Relaxed structures: C2/c Y2MoO6(100) on I4/mmm Sr4P2O(001)

2 cells of Y2MoO6(100) on 5 of Sr4P2O(001), with [010] along [2-10]; the film is strained by +0.5% and −2.3% in the plane and +0.7% along its normal. The learned potential PET-MAD placed the film on the substrate, for up to three pairs of terminations. DFT then relaxed up to 6 Å on each side of the interface, with the rest of the substrate held and the rest of the film rigid, and the same atoms of each slab alone.

The interface (24 Mo, 159 O, 30 P, 60 Sr and 48 Y atoms), relaxed in r2SCAN+rVV10:
321
Lattice="4.796 9.592 0 -9.592 4.796 0 0 0 60.48" pbc="T T F"
Sr 0.003 0.01 6.977
Sr -4.793 4.806 6.977
Sr 0.003 4.806 6.977
Sr -4.793 9.601 6.977
Sr 0.003 9.601 6.977
P -2.405 2.393 7.543
P -7.2 7.189 7.543
P -2.404 7.189 7.543
P 2.391 7.189 7.543
P -2.405 11.985 7.543
O -4.797 4.795 9.57
O -0.001 4.795 9.57
O -4.797 9.591 9.57
O -0.001 9.591 9.57
O 4.795 9.591 9.57
Sr -0.003 2.398 9.69
Sr -7.195 4.796 9.686
Sr -2.399 4.796 9.686
Sr 2.397 4.796 9.686
Sr -4.799 7.194 9.69
Sr -0.003 7.194 9.69
Sr -2.399 9.592 9.686
Sr 2.397 9.592 9.686
Sr -4.799 11.99 9.69
Sr -0.003 11.99 9.69
P -2.398 2.398 11.897
P -7.194 7.194 11.897
P -2.398 7.194 11.897
P 2.398 7.194 11.897
P -2.398 11.99 11.897
Sr 0 0 12.534
Sr -4.796 4.796 12.534
Sr 0 4.796 12.534
Sr -4.796 9.592 12.534
Sr 0 9.592 12.534
Sr -2.398 2.398 14.925
Sr -7.194 7.194 14.925
Sr -2.398 7.194 14.925
Sr 2.398 7.194 14.925
Sr -2.398 11.99 14.925
P 0 0 15.561
P -4.796 4.796 15.561
P 0 4.796 15.561
P -4.796 9.592 15.561
P 0 9.592 15.561
Sr -4.796 2.398 17.716
O -2.398 2.398 17.716
Sr 0 2.398 17.716
Sr -7.194 4.796 17.716
Sr -2.398 4.796 17.716
Sr 2.398 4.796 17.716
O -7.194 7.194 17.716
Sr -4.796 7.194 17.716
O -2.398 7.194 17.716
Sr 0 7.194 17.716
O 2.398 7.194 17.716
Sr -2.398 9.592 17.716
Sr 2.398 9.592 17.716
Sr -4.796 11.99 17.716
O -2.398 11.99 17.716
P 0 0 19.871
P -4.796 4.796 19.871
P 0 4.796 19.871
P -4.796 9.592 19.871
P 0 9.592 19.871
Sr -2.398 2.398 20.507
Sr -7.194 7.194 20.507
Sr -2.398 7.194 20.507
Sr 2.398 7.194 20.507
Sr -2.398 11.99 20.507
Sr 0 0 22.899
Sr -4.796 4.796 22.899
Sr 0 4.796 22.899
Sr -4.796 9.592 22.899
Sr 0 9.592 22.899
P -2.398 2.398 23.535
P -7.194 7.194 23.535
P -2.398 7.194 23.535
P 2.398 7.194 23.535
P -2.398 11.99 23.535
O -0.017 0.026 25.493
Sr -0.01 2.395 25.527
Sr -0.013 11.987 25.542
Sr -2.414 4.721 25.619
Sr -2.394 9.632 25.591
O 0.002 9.561 25.649
O -4.795 4.824 25.708
Sr -7.206 4.853 25.738
Sr -7.169 9.537 25.691
Sr -4.785 12.042 25.655
O -0.017 4.795 25.78
Sr 0.086 7.176 25.777
O -4.783 9.596 25.755
Sr 2.404 9.598 25.758
Sr -4.723 7.193 26.1
P -2.384 11.914 27.539
P -2.394 2.471 27.615
P -7.161 7.257 27.939
P 2.222 7.007 28.063
Sr 0.108 4.436 28.419
Sr -4.763 10.062 28.398
Sr -5.005 4.211 28.498
Sr -0.048 9.797 28.45
Sr -0.131 0.602 28.687
P -2.535 7.592 28.968
O 0.406 2.727 30.434
O -6.541 3.932 30.512
O 0.728 8.913 30.538
O -4.125 11.088 30.516
O 0.134 11.429 30.46
O -1.752 1.234 30.617
O -4.124 4.827 30.582
O -4.465 13.771 30.625
Y -2.306 5.796 31.531
Y 1.437 6.965 31.465
Y -7.053 7.955 31.462
Y -3.293 9.204 31.571
Mo -0.743 2.101 31.723
Mo -5.457 4.453 31.746
Mo 0.416 10.245 31.704
Mo -4.366 12.435 31.715
O -1.628 3.559 32.339
O 2.177 5.115 32.409
O -6.348 5.921 32.395
O -0.339 6.085 32.421
O 3.546 7.558 32.402
O -1.239 9.99 32.433
O -5.16 8.43 32.46
O -2.612 7.555 32.732
O 1.03 2.691 32.928
O -5.311 3.057 32.898
O 1.592 10.933 32.909
O -3.208 13.223 32.905
O -0.524 0.757 32.961
O -3.783 5.134 33.042
O 0.989 8.431 33.005
O -3.834 10.783 33.02
Y 0.386 4.586 34.01
Y -5.794 10.227 34.014
Y -3.249 3.303 34.111
Y -8.049 5.651 34.073
Y -4.409 6.986 34.112
Y -0.904 7.881 34.108
Y 2.713 9.15 34.109
Y -2.104 11.534 34.131
O -1.445 3.975 35.197
O -6.27 6.367 35.225
O 3.215 7.278 35.212
O -1.58 9.691 35.236
O -2.143 1.486 35.385
O -6.918 3.884 35.36
O 2.069 4.79 35.416
O -0.128 6.346 35.449
O -0.003 11.735 35.373
O -4.795 14.127 35.369
O -2.715 7.212 35.517
O -4.946 8.78 35.458
O 0.639 2.402 35.72
O 0.909 8.942 35.739
O -4.145 4.817 35.751
O -3.869 11.353 35.755
Mo -0.984 2.261 36.49
Mo -5.78 4.659 36.49
Mo 0.051 10.348 36.49
Mo -4.745 12.746 36.49
Y -1.881 5.619 36.716
Y 1.627 6.644 36.716
Y -6.677 8.017 36.716
Y -3.169 9.042 36.716
O -1.756 3.433 37.666
O -6.552 5.83 37.666
O 3.442 7.892 37.653
O -1.354 10.29 37.653
O -0.704 1.011 37.755
O -5.5 3.409 37.755
O 1.226 10.853 37.758
O -3.57 13.251 37.758
O 0.06 5.455 38.209
O -1.869 7.602 38.206
O -4.736 7.853 38.209
O -6.665 10 38.206
O 1.12 3.034 38.301
O -3.676 5.432 38.301
O 0.709 8.166 38.311
O -4.087 10.564 38.311
Y -3.559 3.243 39.246
Y -8.354 5.641 39.246
Y 2.524 9.414 39.248
Y -2.272 11.812 39.248
Mo 0.34 4.204 39.472
Mo -4.456 6.602 39.472
Mo -0.697 8.107 39.476
Mo -5.493 10.505 39.476
O -1.29 4.064 40.243
O -6.086 6.462 40.243
O 3.251 7.114 40.238
O -1.545 9.512 40.238
O -2.728 1.659 40.457
O -7.524 4.057 40.457
O 4.293 9.704 40.457
O -0.503 12.102 40.457
O 1.464 4.994 40.62
O -0.671 6.74 40.628
O -3.332 7.392 40.62
O -5.467 9.138 40.628
O 0.823 2.504 40.732
O -3.973 4.902 40.732
O 0.953 8.747 40.736
O -3.843 11.145 40.736
Y -1.053 1.9 41.883
Y -5.849 4.298 41.883
Y -2.227 5.562 41.883
Y 1.479 6.949 41.877
Y -7.023 7.96 41.883
Y -3.317 9.347 41.877
Y 0.307 10.614 41.877
Y -4.489 13.012 41.877
O -1.702 3.765 43.027
O -6.498 6.163 43.027
O 3.226 7.606 43.029
O -1.57 10.004 43.029
O -0.078 5.77 43.133
O -2.212 7.516 43.141
O -4.874 8.168 43.133
O -7.008 9.914 43.141
O -0.243 0.41 43.303
O -5.039 2.808 43.303
O 1.981 10.852 43.303
O -2.815 13.251 43.303
O 0.797 3.001 43.521
O -3.999 5.399 43.521
O 0.546 8.446 43.521
O -4.25 10.844 43.521
Mo -0.052 4.405 44.287
Mo -4.848 6.803 44.287
Mo -1.087 8.308 44.288
Mo -5.883 10.706 44.288
Y -3.272 3.099 44.513
Y -8.069 5.497 44.513
Y 2.812 9.267 44.513
Y -1.984 11.665 44.513
O -1.457 4.347 45.45
O -6.253 6.745 45.45
O 2.936 7.081 45.463
O -1.86 9.479 45.463
O 1.123 4.91 45.555
O -0.807 7.057 45.552
O -3.673 7.308 45.555
O -5.603 9.455 45.552
O -1.972 1.659 46.003
O -6.768 4.057 46.003
O -0.043 11.502 46.006
O -4.839 13.899 46.006
O 0.606 2.223 46.108
O -4.19 4.621 46.108
O 1.017 9.081 46.098
O -3.779 11.479 46.098
Y -2.375 5.869 47.045
Y 1.134 6.892 47.043
Y -7.171 8.267 47.045
Y -3.662 9.29 47.043
Mo -0.8 2.163 47.273
Mo -5.596 4.561 47.273
Mo 0.237 10.25 47.269
Mo -4.559 12.648 47.269
O -1.648 3.569 48.035
O -6.444 5.967 48.035
O 3.402 7.713 48.04
O -1.393 10.111 48.04
O 1.964 5.298 48.284
O -0.601 6.162 48.285
O -2.832 7.696 48.284
O -5.397 8.56 48.285
O -0.766 0.791 48.415
O -5.562 3.189 48.415
O 1.365 11.045 48.405
O -3.432 13.443 48.405
O 0.71 8.555 48.547
O -4.086 10.953 48.547
O 0.845 2.804 48.552
O -3.951 5.202 48.552
Y -3.5 3.341 49.7
Y 0.189 4.645 49.67
Y -8.296 5.739 49.7
Y -4.607 7.043 49.67
Y -1.146 7.967 49.674
Y 2.474 9.303 49.698
Y -5.942 10.365 49.674
Y -2.323 11.7 49.698
O -1.744 4.151 50.641
O -6.54 6.549 50.641
O 2.872 7.411 50.639
O -1.924 9.809 50.639
O -2.344 1.646 50.97
O -7.14 4.045 50.97
O 4.525 9.389 50.97
O -0.271 11.787 50.97
O -0.425 6.463 51.248
O -5.221 8.861 51.248
O 1.823 4.965 51.256
O -2.973 7.363 51.256
O 0.464 2.495 51.456
O -4.332 4.893 51.456
O 0.728 9.033 51.454
O -4.068 11.431 51.454
Y -2.195 5.518 52.095
Y 1.515 6.948 52.097
Y -6.991 7.916 52.095
Y -3.281 9.347 52.097
Mo -1.178 2.244 52.256
Mo -5.974 4.643 52.256
Mo -0.05 10.499 52.256
Mo -4.846 12.897 52.256
O -0.911 0.974 53.346
O -5.707 3.372 53.346
O -1.51 3.675 53.283
O -6.306 6.073 53.283
O 3.4 7.51 53.282
O -1.396 9.908 53.282
O 1.126 11.045 53.347
O -3.67 13.443 53.347

The strained slab of C2/c Y2MoO6(100) alone (24 Mo, 144 O and 48 Y atoms), relaxed in r2SCAN+rVV10:
216
Lattice="4.796 9.592 0 -9.592 4.796 0 0 0 36" pbc="T T F"
O -1.872 1.49 6.545
O -6.667 3.889 6.545
O 0.155 11.539 6.545
O -4.641 13.936 6.546
O 0.627 2.632 6.622
O -4.169 5.031 6.622
O 0.737 8.854 6.623
O -4.058 11.252 6.623
Mo -0.716 2.044 7.652
Mo -5.511 4.443 7.652
Mo 0.403 10.281 7.652
Mo -4.392 12.678 7.653
Y -2.299 5.598 7.797
Y 1.408 7.019 7.798
Y -7.095 7.995 7.797
Y -3.388 9.417 7.798
O -1.507 3.512 8.444
O -6.302 5.91 8.445
O 3.551 7.637 8.445
O -1.246 10.036 8.444
O 2.176 5.172 8.643
O -0.362 6.091 8.643
O -2.62 7.571 8.643
O -5.158 8.489 8.643
O -0.496 0.738 8.92
O -5.292 3.135 8.919
O 1.582 10.889 8.919
O -3.213 13.287 8.919
O 1.136 2.725 9.257
O -3.661 5.123 9.257
O 0.969 8.392 9.258
O -3.828 10.791 9.257
Y -3.236 3.226 10.188
Y 0.371 4.581 10.209
Y -8.032 5.624 10.188
Y -4.425 6.979 10.209
Y -0.973 7.889 10.213
Y 2.739 9.192 10.19
Y -5.769 10.287 10.213
Y -2.057 11.59 10.19
O -1.476 3.975 11.337
O -6.272 6.373 11.338
O 3.192 7.333 11.334
O -1.604 9.731 11.334
O -2.13 1.489 11.472
O -6.926 3.887 11.472
O 0.002 11.744 11.465
O -4.794 14.142 11.466
O 2.059 4.837 11.599
O -0.168 6.379 11.599
O -2.737 7.235 11.599
O -4.964 8.777 11.599
O 0.631 2.426 11.894
O -4.165 4.824 11.894
O 0.889 8.97 11.899
O -3.907 11.368 11.899
Mo -1.002 2.284 12.613
Mo -5.798 4.682 12.613
Mo 0.032 10.371 12.613
Mo -4.764 12.769 12.613
Y -1.9 5.642 12.839
Y 1.608 6.667 12.839
Y -6.696 8.04 12.839
Y -3.188 9.065 12.839
O -1.775 3.455 13.789
O -6.571 5.853 13.789
O 3.423 7.915 13.776
O -1.373 10.313 13.776
O -0.723 1.034 13.877
O -5.519 3.432 13.877
O 1.207 10.876 13.881
O -3.589 13.274 13.881
O 0.041 5.478 14.332
O -1.888 7.625 14.329
O -4.755 7.876 14.332
O -6.684 10.023 14.329
O 1.101 3.057 14.424
O -3.694 5.455 14.424
O 0.69 8.189 14.434
O -4.106 10.587 14.434
Y -3.577 3.266 15.369
Y -8.373 5.664 15.369
Y 2.506 9.437 15.37
Y -2.29 11.835 15.37
Mo 0.321 4.227 15.595
Mo -4.475 6.625 15.595
Mo -0.715 8.13 15.598
Mo -5.511 10.527 15.598
O -1.309 4.087 16.366
O -6.105 6.485 16.366
O 3.232 7.137 16.361
O -1.564 9.535 16.361
O -2.747 1.682 16.58
O -7.543 4.08 16.58
O 4.274 9.727 16.58
O -0.522 12.125 16.58
O 1.446 5.017 16.743
O -3.35 7.415 16.743
O -0.69 6.763 16.751
O -5.486 9.161 16.751
O 0.805 2.527 16.855
O -3.991 4.925 16.855
O 0.934 8.77 16.859
O -3.862 11.168 16.859
Y -1.072 1.923 18.006
Y -5.868 4.321 18.006
Y -2.246 5.585 18.006
Y 1.46 6.972 18
Y -7.042 7.983 18.006
Y -3.336 9.37 18
Y 0.288 10.637 18
Y -4.508 13.035 18
O -1.72 3.788 19.15
O -6.516 6.186 19.15
O 3.207 7.629 19.152
O -1.589 10.027 19.152
O 2.565 5.141 19.264
O -0.097 5.793 19.256
O -2.231 7.54 19.264
O -4.893 8.191 19.256
O -0.262 0.433 19.426
O -5.058 2.831 19.426
O 1.962 10.876 19.426
O -2.834 13.273 19.426
O 0.778 3.024 19.644
O -4.018 5.422 19.644
O 0.528 8.469 19.644
O -4.268 10.867 19.644
Mo -0.071 4.428 20.41
Mo -4.867 6.826 20.41
Mo -1.106 8.331 20.41
Mo -5.902 10.729 20.41
Y -3.291 3.122 20.636
Y -8.087 5.52 20.636
Y 2.793 9.29 20.636
Y -2.003 11.688 20.636
O -1.476 4.37 21.573
O -6.272 6.768 21.573
O 2.918 7.104 21.586
O -1.878 9.502 21.586
O 1.104 4.933 21.678
O -0.826 7.08 21.674
O -3.692 7.331 21.678
O -5.622 9.478 21.674
O -1.991 1.682 22.125
O -6.787 4.08 22.125
O -0.062 11.524 22.129
O -4.858 13.922 22.129
O 0.587 2.246 22.23
O -4.209 4.644 22.23
O 0.998 9.104 22.221
O -3.798 11.502 22.221
Y -2.394 5.892 23.168
Y 1.115 6.915 23.166
Y -7.19 8.29 23.168
Y -3.68 9.313 23.166
Mo -0.819 2.186 23.396
Mo -5.614 4.584 23.396
Mo 0.218 10.273 23.392
Mo -4.578 12.671 23.392
O -1.667 3.592 24.158
O -6.463 5.99 24.158
O 3.384 7.736 24.163
O -1.412 10.134 24.163
O 1.945 5.321 24.407
O -0.619 6.185 24.407
O -2.851 7.719 24.407
O -5.415 8.583 24.407
O -0.785 0.814 24.537
O -5.581 3.212 24.537
O 1.346 11.068 24.528
O -3.45 13.466 24.528
O 0.826 2.827 24.675
O -3.97 5.225 24.675
O 0.691 8.578 24.67
O -4.105 10.976 24.67
Y -3.519 3.364 25.823
Y 0.171 4.668 25.793
Y -8.315 5.762 25.823
Y -4.625 7.066 25.793
Y -1.165 7.99 25.797
Y 2.455 9.325 25.821
Y -5.961 10.388 25.797
Y -2.341 11.723 25.821
O -1.763 4.174 26.764
O -6.559 6.572 26.764
O 2.853 7.434 26.762
O -1.942 9.832 26.762
O -2.363 1.669 27.093
O -7.159 4.068 27.093
O 4.506 9.412 27.093
O -0.29 11.81 27.093
O 1.804 4.988 27.379
O -0.444 6.486 27.371
O -2.992 7.386 27.379
O -5.24 8.884 27.371
O 0.446 2.518 27.579
O -4.35 4.916 27.579
O 0.709 9.056 27.577
O -4.087 11.454 27.577
Y -2.214 5.541 28.218
Y 1.496 6.971 28.22
Y -7.01 7.939 28.218
Y -3.3 9.37 28.22
Mo -1.197 2.268 28.378
Mo -5.993 4.665 28.378
Mo -0.069 10.522 28.379
Mo -4.865 12.92 28.379
O -1.529 3.698 29.406
O -6.325 6.096 29.406
O 3.381 7.533 29.405
O -1.415 9.931 29.405
O -0.93 0.997 29.469
O -5.726 3.395 29.469
O 1.108 11.068 29.47
O -3.688 13.466 29.47
